Relaxed structures from a DFT study of these cases:
- a Si dangling bond (backed by two Si and one O) with P in place of the Si near the interface of HfO2/SiO2 on Si(001)
- a Si dangling bond (backed by two Si and one O) near the interface of HfO2/SiO2 on Si(001)

They can include metastable forms and reference structures, such as a clean host or a free molecule. Learned potentials proposed many of the starting structures, and made any amorphous part.

A periodic cell (H3Hf33O130PSi121, charge +1, net moment 1 μB), relaxed in r2SCAN:
288
Lattice="10.8885 0 0 0 10.8885 0 1.0762 -0.3654 37.9438" pbc="T T T"
O 2.87 2.709 0.169
O 8.298 8.135 0.225
Si 9.454 9.276 0.24
Si 4.037 3.848 0.266
P 4.186 9.461 0.297
Si 1.623 1.684 0.395
Si 2.043 7.088 0.364
Si 7.523 1.807 0.533
Si 7.162 7 0.473
Si 9.196 3.588 0.582
Si 0.248 8.155 1.528
Si 5.686 2.778 1.642
Si 2.884 10.859 1.604
Si 8.48 0.03 1.704
Si 3.03 5.465 1.707
Si 5.558 8.242 1.715
Si 0.114 2.74 1.831
Si 8.293 5.395 1.774
Si 4.285 1.362 2.948
Si 1.558 4.151 3.04
Si 9.783 6.791 2.966
Si 1.531 9.522 2.992
Si 7.014 9.58 3.011
Si 6.93 4.105 3.143
Si 4.332 6.809 3.115
Si 9.78 1.298 3.182
Si 8.392 8.165 4.339
Si 5.632 0.028 4.381
Si 2.928 2.728 4.35
Si 8.349 2.71 4.437
Si 0.209 5.483 4.421
Si 2.904 8.183 4.392
Si 5.643 5.468 4.519
Si 0.254 10.836 4.482
Si 1.605 1.371 5.771
Si 6.982 1.363 5.774
Si 4.249 4.075 5.779
Si 9.733 4.092 5.764
Si 1.559 6.834 5.771
Si 7.055 6.836 5.785
Si 4.283 9.542 5.753
Si 9.725 9.494 5.772
Si 8.36 -0.008 7.11
Si 0.214 2.726 7.127
Si 5.633 2.729 7.133
Si 2.907 5.462 7.128
Si 5.661 8.188 7.133
Si 2.948 0.017 7.155
Si 8.389 5.45 7.157
Si 11.083 8.155 7.154
Si 4.311 1.378 8.517
Si 9.715 1.358 8.467
Si 1.56 4.11 8.488
Si 6.995 4.082 8.489
Si 4.292 6.804 8.481
Si 9.737 6.807 8.531
Si 1.564 9.525 8.486
Si 7.024 9.543 8.498
Si 11.053 -0.025 9.831
Si 2.952 2.781 9.842
Si 5.689 0.023 9.871
Si 8.344 2.704 9.853
Si 5.645 5.444 9.865
Si 11.094 5.441 9.886
Si 2.946 8.177 9.854
Si 8.362 8.173 9.883
Si 1.559 1.373 11.074
Si 9.68 4.083 11.194
Si 1.582 6.819 11.215
Si 6.984 6.813 11.227
Si 4.35 9.53 11.195
Si 7.023 1.356 11.287
Si 4.314 4.102 11.275
Si 9.702 9.534 11.268
Si 2.963 0.081 12.416
Si 11.058 2.652 12.443
Si 2.96 5.514 12.612
Si 8.335 5.455 12.591
Si 5.676 8.18 12.643
Si 11.106 8.169 12.587
Si 8.324 -0.043 12.704
Si 5.675 2.726 12.669
Si 1.524 4.042 13.714
Si 1.665 9.6 13.754
Si 4.276 1.309 13.941
Si 9.782 1.318 13.93
Si 9.731 6.811 13.94
Si 7.008 4.115 14.042
Si 4.245 6.92 14.053
Si 6.997 9.48 14.165
Si 2.618 2.521 15.082
Si 10.939 5.181 15.091
Si 0.553 0.178 15.183
Si 8.726 2.957 15.21
Si 3.272 8.772 15.244
Si 5.84 5.764 15.332
Si 5.093 10.403 15.26
Si 8.242 7.844 15.479
O 1.561 1.39 15.608
O 9.844 4.077 15.675
O 7.057 6.762 15.761
H 0.846 5.808 16.167
O 3.045 3.342 16.41
O 8.181 2.173 16.529
O 11.196 10.239 16.573
H 5.375 -0.05 16.656
O 5.091 5.426 16.731
O 2.482 8.648 16.7
O 8.91 8.101 16.957
Si 1.279 9.359 17.561
O 6.474 3.569 17.85
Si 7.849 2.725 18.023
Si 2.582 3.387 17.968
O 10.023 5.914 17.977
O 1.059 3.984 18.077
Si 5.308 4.655 18.134
Si 9.78 7.501 18.209
O 11.219 8.24 18.235
O 9.217 3.478 18.5
O 2.673 1.895 18.556
O 3.823 4.21 18.641
Si 10.493 4.503 18.657
O 1.962 10.266 18.704
O 7.412 1.528 18.985
O 5.951 5.574 19.296
Si 2.068 0.771 19.537
O 8.993 7.741 19.629
O 0.568 1.295 19.892
O 6.662 10.083 19.984
O 10.72 4.765 20.22
Si 7.526 0.557 20.263
O 9.127 0.282 20.413
Si 6.389 5.2 20.817
O 2.939 0.597 20.876
Si 10.384 1.05 21.054
O 7.833 4.54 21.076
Si 9.196 8.005 21.227
Hf 5.996 8.818 21.326
O 5.285 4.168 21.44
O 6.387 6.677 21.507
O 10.374 8.966 21.564
O 7.085 1.217 21.659
O 3.254 5.769 21.663
Hf 9.716 4.48 21.839
O 10.027 2.435 21.894
O 4.143 8.244 21.872
O 9.32 6.596 22.079
O 1.547 7.706 22.148
O 7.861 8.591 22.056
O 2.853 3.154 22.169
Si 3.889 4.378 22.197
O 11.027 0.292 22.335
Si 3.012 7.197 22.368
O 5.382 10.298 22.581
Hf 3.153 1.048 22.796
O 11.293 4.829 23.145
Hf 0.689 9.245 23.118
Hf 7.582 6.657 23.338
O 2.578 9.968 23.285
Hf 6.578 0.863 23.547
O 4.905 1.977 23.588
O 1.587 1.824 23.73
O 6.47 5.027 23.818
O 3.839 4.615 23.853
O 8.86 4.88 23.947
Hf 10.432 1.552 23.959
O 8.407 1.999 24.008
O 3.346 7.223 24.044
O 5.878 7.636 24.033
Hf 4.432 9.21 24.129
Hf 1.844 3.84 24.174
Hf 10.431 6.045 24.736
O 11.461 7.841 24.656
O 10.634 10.614 24.732
O 8.732 7.468 24.789
O 6.217 10.16 24.895
Hf 7.502 3.623 25.012
Hf 5.038 5.941 24.983
O 3.713 0.351 25.051
O 10.998 3.088 25.257
O 1.38 5.493 25.467
O 6.581 1.685 25.551
Hf 4.542 2.217 25.723
O 2.714 3.023 25.899
O 5.587 4.028 25.928
Hf 2.154 7.33 26.008
O 3.713 8.786 26.03
O 6.699 6.287 26.321
O 3.759 6.038 26.508
O 8.602 9.782 26.522
O 9.789 6.007 26.609
Hf 6.818 -0.234 26.759
O 1.452 0.79 26.848
Hf 8.298 7.6 26.784
Hf 10.52 10.435 26.785
O 7.994 3.77 26.905
O 1.277 9.132 26.865
Hf 3.017 10.489 26.9
O 9.922 1.467 27.029
Hf 0.936 2.729 27.156
O 4.686 0.903 27.351
O 6.497 8.824 27.555
Hf 6.507 4.929 27.889
O 9.971 7.955 28.021
O 1.938 6.914 28.069
O 7.263 1.144 28.192
O 10.386 3.926 28.205
O 2.238 3.804 28.321
Hf 8.873 2.507 28.373
O 4.902 3.679 28.451
Hf 3.375 5.485 28.491
O 8.021 6.182 28.548
Hf 9.953 5.867 28.748
O 5.222 6.4 28.847
O 2.768 9.731 28.859
O 10.618 10.346 28.871
Hf 0.832 8.525 28.971
Hf 5.594 1.891 29.199
O 0.922 1.881 29.348
O 7.295 3.481 29.402
Hf 5.768 8.338 29.383
O 5.405 10.493 29.652
O 3.727 1.519 29.9
O 11.065 6.951 30.117
Hf 2.354 2.982 30.2
O 9.273 1.891 30.271
O 2.902 5.128 30.383
O 7.384 8.215 30.365
Hf 3.601 10.374 30.509
Hf 10.896 0.502 30.578
O 9.537 4.673 30.75
O 4.403 8.481 30.883
O 0.926 9.375 30.881
O 5.853 2.505 31.238
Hf 7.927 3.253 31.386
O 1.941 0.874 31.603
O 1.058 3.701 31.661
Si 7.712 8.419 31.933
Si 10.579 4.516 31.965
O 3.505 3.396 32.07
O 7.069 4.935 32.072
Hf 11.165 7.878 32.125
O 9.172 7.86 32.207
O 9.882 0.101 32.274
O 2.396 7.225 32.256
O 7.458 9.967 32.305
Si 4.831 2.608 32.507
Hf 2.517 5.199 32.457
O 7.814 1.724 32.637
O 11.237 5.828 32.629
O 3.21 9.851 32.689
O 6.502 7.601 32.752
Si 8.409 0.257 32.912
O 4.255 1.133 32.898
O 4.723 5.957 32.945
Hf 4.062 7.97 32.939
Si 2.744 0.486 32.986
O 9.768 3.604 33.077
Si 6.373 5.949 33.083
O 5.438 3.324 33.846
O 11.205 8.721 33.929
O 1.921 0.783 34.311
O 2.443 5.223 34.431
O 8.265 0.068 34.539
O 7.188 5.842 34.499
Si 9.982 3.444 34.73
O 3.419 7.657 34.809
O 11.507 2.887 35.089
O 3.484 2.542 35.345
O 8.791 2.514 35.268
O 9.633 4.913 35.302
O 9.264 7.467 35.25
Si 1.954 1.955 35.436
Si 5.111 2.797 35.363
Si 2.457 6.489 35.428
Si 10.76 8.14 35.352
Si 7.81 1.243 35.544
O 6.199 1.576 35.525
Si 8.482 6.064 35.461
O 11.837 7.001 35.758
O 5.431 3.802 36.619
O 10.79 9.229 36.6
O 1.873 1.252 36.904
O 2.923 5.95 36.9
O 7.846 6.014 36.964
O 8.155 0.778 37.051
H 10.774 3.659 37.209
O 4.149 7.943 37.904

A periodic cell (H3Hf33O130PSi121), relaxed in HSE06:
288
Lattice="10.8885 0 0 0 10.8885 0 1.0762 -0.3654 37.9438" pbc="T T T"
O 2.876 2.69 0.176
O 8.299 8.125 0.236
Si 4.037 3.832 0.297
Si 9.455 9.265 0.271
P 4.182 9.455 0.332
Si 1.633 1.667 0.422
Si 2.042 7.089 0.393
Si 7.159 7 0.5
Si 7.516 1.797 0.575
Si 9.183 3.571 0.624
Si 0.244 8.147 1.541
Si 2.882 10.848 1.629
Si 8.478 0.015 1.717
Si 5.679 2.769 1.661
Si 3.026 5.455 1.713
Si 5.554 8.233 1.735
Si 0.117 2.725 1.843
Si 8.285 5.392 1.792
Si 4.282 1.353 2.971
Si 9.781 6.784 2.983
Si 1.525 9.512 3.011
Si 7.011 9.572 3.03
Si 1.555 4.144 3.054
Si 4.329 6.795 3.13
Si 9.78 1.286 3.193
Si 6.925 4.098 3.159
Si 8.39 8.156 4.343
Si 5.629 0.018 4.389
Si 2.923 2.722 4.354
Si 8.348 2.7 4.433
Si 0.207 5.475 4.424
Si 2.902 8.172 4.393
Si 5.642 5.461 4.528
Si 0.251 10.83 4.49
Si 1.604 1.365 5.777
Si 6.981 1.357 5.777
Si 4.244 4.067 5.784
Si 9.73 4.083 5.766
Si 1.556 6.827 5.776
Si 7.055 6.83 5.793
Si 4.28 9.532 5.758
Si 9.721 9.487 5.777
Si 2.947 0.01 7.148
Si 8.358 -0.012 7.102
Si 0.211 2.72 7.119
Si 5.631 2.723 7.125
Si 8.389 5.442 7.15
Si 2.904 5.456 7.12
Si 11.081 8.148 7.147
Si 5.659 8.182 7.126
Si 4.31 1.372 8.511
Si 9.713 1.353 8.461
Si 1.557 4.105 8.48
Si 6.993 4.076 8.482
Si 4.288 6.798 8.474
Si 9.737 6.799 8.525
Si 1.562 9.52 8.479
Si 7.023 9.54 8.491
Si 11.052 -0.029 9.811
Si 8.342 2.7 9.833
Si 2.95 2.777 9.822
Si 5.643 5.438 9.843
Si 2.945 8.173 9.836
Si 5.689 0.018 9.853
Si 11.094 5.436 9.87
Si 8.362 8.17 9.863
Si 1.557 1.371 11.055
Si 9.678 4.078 11.177
Si 1.581 6.815 11.199
Si 6.981 6.809 11.204
Si 4.348 9.528 11.18
Si 9.701 9.531 11.248
Si 7.022 1.353 11.27
Si 4.312 4.099 11.255
Si 2.963 0.08 12.382
Si 11.055 2.647 12.411
Si 5.672 2.724 12.638
Si 2.963 5.513 12.586
Si 8.334 5.457 12.553
Si 5.675 8.175 12.613
Si 11.106 8.168 12.558
Si 8.325 -0.046 12.676
Si 1.525 4.037 13.683
Si 1.665 9.601 13.725
Si 4.274 1.307 13.91
Si 9.78 1.318 13.907
Si 9.726 6.812 13.909
Si 7.008 4.118 14.005
Si 4.251 6.915 14.032
Si 7 9.473 14.133
Si 2.618 2.517 15.043
Si 10.929 5.175 15.041
Si 0.556 0.182 15.139
Si 8.719 2.963 15.163
Si 3.278 8.773 15.198
Si 5.093 10.394 15.211
Si 5.852 5.763 15.295
Si 8.24 7.843 15.444
O 1.561 1.391 15.573
O 9.834 4.08 15.638
O 7.059 6.763 15.741
H 0.825 5.796 16.129
O 3.035 3.332 16.384
O 8.169 2.195 16.496
O 11.206 10.253 16.543
H 5.37 -0.066 16.611
O 5.122 5.404 16.706
O 2.497 8.665 16.668
O 8.91 8.097 16.931
Si 1.29 9.373 17.515
Si 2.578 3.393 17.933
O 6.468 3.545 17.884
Si 7.859 2.725 17.991
O 10.038 5.931 17.979
O 1.063 3.999 18.065
Si 5.311 4.647 18.11
Si 9.792 7.52 18.177
O 11.228 8.259 18.199
O 2.656 1.912 18.548
O 9.217 3.494 18.469
O 3.821 4.213 18.607
Si 10.495 4.511 18.631
O 1.965 10.273 18.677
O 7.466 1.513 18.958
O 5.939 5.566 19.286
Si 2.059 0.774 19.507
O 9.024 7.767 19.613
O 11.444 1.277 19.882
O 6.661 10.093 19.971
Si 7.529 0.562 20.247
O 10.704 4.745 20.203
O 9.121 0.27 20.447
Si 6.375 5.2 20.803
O 2.926 0.614 20.854
Si 10.386 1.045 21.052
O 7.815 4.548 21.089
Si 9.198 8.002 21.212
Hf 5.993 8.814 21.295
O 5.27 4.179 21.44
O 6.368 6.675 21.497
O 7.066 1.228 21.634
O 10.356 8.96 21.61
O 3.245 5.784 21.673
Hf 9.709 4.481 21.821
O 10.031 2.43 21.893
O 4.149 8.252 21.88
O 7.85 8.571 22.028
O 9.312 6.59 22.059
O 2.845 3.174 22.174
Si 3.881 4.394 22.199
O 1.555 7.728 22.153
O 11.041 0.297 22.333
Si 3.015 7.213 22.374
O 5.414 10.277 22.576
Hf 3.131 1.061 22.768
O 11.272 4.824 23.148
Hf 0.696 9.257 23.128
Hf 7.574 6.653 23.319
O 2.593 9.985 23.278
Hf 6.575 0.869 23.523
O 4.885 1.956 23.571
O 1.582 1.842 23.72
O 6.466 5.031 23.828
Hf 10.434 1.566 23.949
O 3.836 4.625 23.853
O 8.851 4.887 23.942
O 8.403 2.006 24.002
O 3.347 7.236 24.046
O 5.878 7.629 24.042
Hf 4.442 9.218 24.126
Hf 1.839 3.852 24.178
Hf 10.421 6.055 24.727
O 11.458 7.851 24.661
O 10.639 10.636 24.735
O 8.723 7.458 24.779
O 6.218 10.177 24.893
Hf 7.496 3.63 25.016
Hf 5.04 5.941 24.994
O 3.71 0.351 25.069
O 11.002 3.084 25.261
O 6.57 1.7 25.524
O 1.372 5.506 25.454
Hf 4.533 2.21 25.705
O 2.71 3.028 25.894
O 5.581 4.029 25.934
Hf 2.153 7.337 26.012
O 3.707 8.795 26.026
O 6.695 6.291 26.332
O 3.751 6.047 26.511
O 8.61 9.787 26.519
O 9.785 6.018 26.605
Hf 6.828 -0.223 26.753
Hf 8.301 7.6 26.78
Hf 10.529 10.45 26.79
O 1.458 0.794 26.861
O 7.983 3.774 26.912
O 1.281 9.141 26.873
Hf 3.02 10.491 26.912
O 9.931 1.477 27.047
Hf 0.937 2.732 27.164
O 4.689 0.922 27.348
O 6.507 8.847 27.562
Hf 6.51 4.939 27.9
O 9.975 7.952 28.021
O 1.939 6.92 28.068
O 7.259 1.162 28.18
O 10.384 3.935 28.205
O 2.241 3.807 28.325
Hf 8.872 2.518 28.382
O 4.909 3.705 28.476
Hf 3.378 5.49 28.499
O 8.026 6.192 28.548
Hf 9.958 5.879 28.747
O 5.218 6.421 28.848
O 2.774 9.736 28.874
O 10.624 10.347 28.869
Hf 0.832 8.53 28.977
Hf 5.595 1.901 29.205
O 0.922 1.891 29.363
O 7.299 3.485 29.413
Hf 5.773 8.358 29.392
O 5.405 10.51 29.65
O 3.729 1.531 29.902
O 11.065 6.956 30.114
Hf 2.356 2.994 30.21
O 9.267 1.885 30.267
O 2.894 5.127 30.383
O 7.382 8.236 30.379
Hf 3.608 10.39 30.523
Hf 10.894 0.504 30.583
O 9.55 4.657 30.777
O 4.421 8.508 30.896
O 0.909 9.376 30.884
O 5.859 2.505 31.25
Hf 7.932 3.257 31.402
O 1.944 0.868 31.607
O 1.074 3.703 31.68
Si 7.723 8.427 31.943
Si 10.594 4.509 31.99
O 3.522 3.41 32.065
O 7.075 4.935 32.094
Hf 11.171 7.88 32.144
O 9.182 7.866 32.197
O 9.887 0.112 32.279
O 2.413 7.231 32.26
O 7.475 9.97 32.325
Si 4.834 2.611 32.518
Hf 2.53 5.208 32.472
O 7.83 1.726 32.638
O 11.255 5.831 32.624
O 3.213 9.859 32.692
O 6.521 7.606 32.761
Si 8.421 0.265 32.931
O 4.248 1.135 32.882
Si 2.741 0.49 32.994
O 4.743 5.974 32.957
Hf 4.072 7.978 32.957
O 9.798 3.607 33.111
Si 6.391 5.957 33.103
O 5.431 3.312 33.862
O 11.192 8.716 33.942
O 1.922 0.789 34.315
O 2.462 5.245 34.435
O 7.201 5.851 34.514
O 8.276 0.077 34.551
Si 10 3.442 34.767
O 3.431 7.668 34.814
O 11.523 2.883 35.121
O 8.808 2.505 35.275
O 9.633 4.907 35.328
O 9.275 7.456 35.261
O 3.493 2.523 35.351
Si 5.117 2.784 35.387
Si 2.473 6.502 35.447
Si 10.763 8.14 35.376
O 6.214 1.572 35.522
Si 1.965 1.94 35.466
Si 8.488 6.063 35.492
Si 7.823 1.244 35.569
O 11.85 7.006 35.751
O 5.433 3.78 36.64
O 10.793 9.216 36.622
O 1.893 1.225 36.918
O 2.932 5.969 36.911
O 7.845 6.019 36.982
O 8.16 0.791 37.071
H 10.734 3.625 37.235
O 4.145 7.944 37.934
